Relaxed structures: Pm-3n W(100) on Fm-3m Co(100)

1 cell of W(100) on 4 of Co(100), with [001] along [011]; the film is strained by −1.7% and −1.7% in the plane and +1.1% along its normal. The learned potential PET-MAD placed the film on the substrate, for up to three pairs of terminations. DFT then relaxed up to 6 Å on each side of the interface, with the rest of the substrate held and the rest of the film rigid, and the same atoms of each slab alone.

The strained slab of Pm-3n W(100) alone (W20), relaxed in r2SCAN+rVV10:
20
Lattice="4.953 0 0 0 4.953 0 0 0 25.6" pbc="T T F"
W 0.002 1.236 7.169
W 1.234 3.712 7.307
W 3.726 3.713 7.308
W 2.478 1.236 8.2
W 0.001 0.008 9.679
W 0.001 2.463 9.679
W 2.477 3.712 9.706
W 2.477 1.236 10.883
W 0 1.236 12.208
W 1.24 3.712 12.208
W 3.716 3.713 12.209
W 2.479 1.236 13.458
W 2.479 3.713 14.734
W 0 0.004 14.76
W 0.003 2.466 14.758
W 2.479 1.235 16.014
W 1.239 3.713 17.21
W 3.732 3.713 17.208
W 0.007 1.238 17.442
W 2.486 1.233 18.418

The interface (Co28W20), relaxed in r2SCAN+rVV10:
48
Lattice="4.953 0 0 0 4.953 0 0 0 38.4" pbc="T T F"
Co 0 0 7.618
Co 2.477 0 7.618
Co 0 2.477 7.618
Co 2.477 2.477 7.618
Co 1.238 1.238 9.369
Co 3.715 1.238 9.369
Co 1.238 3.715 9.369
Co 3.715 3.715 9.369
Co 0 0 11.12
Co 2.477 0 11.12
Co 0 2.477 11.12
Co 2.477 2.477 11.12
Co 1.238 1.238 12.871
Co 3.715 1.238 12.871
Co 1.238 3.715 12.871
Co 3.715 3.715 12.871
Co 2.486 0.011 14.617
Co 4.944 0.011 14.617
Co 2.486 2.466 14.617
Co 4.944 2.466 14.617
Co 1.239 3.715 16.256
Co 3.715 3.715 16.341
Co 1.239 1.238 16.37
Co 3.715 1.238 16.457
Co 0.083 2.57 18.101
Co 2.394 2.57 18.1
Co 0.083 4.86 18.101
Co 2.395 4.859 18.1
W 3.715 1.238 19.613
W 3.715 3.715 20.503
W 1.238 0.013 20.67
W 1.238 2.463 20.67
W 3.715 1.238 22.062
W 1.238 1.238 23.23
W 2.484 3.715 23.176
W 4.945 3.715 23.176
W 3.715 1.238 24.542
W 1.238 0 25.768
W 1.238 2.476 25.768
W 3.715 3.714 25.768
W 3.715 1.237 27.07
W 1.241 1.239 28.26
W 2.488 3.713 28.277
W 4.948 3.714 28.277
W 3.72 1.234 29.732
W 1.247 2.477 30.632
W 1.244 4.949 30.636
W 3.722 3.719 30.786

The strained slab of Pm-3n W(100) alone (W20), relaxed in r2SCAN+rVV10:
20
Lattice="4.953 0 0 0 4.953 0 0 0 25.6" pbc="T T F"
W 3.708 1.236 7.186
W 3.709 3.713 8.197
W 1.232 0.011 8.356
W 1.232 2.463 8.357
W 3.708 1.237 9.59
W 2.474 3.714 10.816
W 4.943 3.714 10.817
W 1.232 1.237 10.875
W 3.709 1.238 12.159
W 1.232 2.476 13.392
W 3.709 3.714 13.392
W 1.232 4.952 13.391
W 3.709 1.236 14.693
W 1.235 1.238 15.883
W 2.482 3.712 15.9
W 4.942 3.714 15.901
W 3.714 1.234 17.355
W 1.241 2.477 18.256
W 1.238 4.949 18.26
W 3.716 3.718 18.41
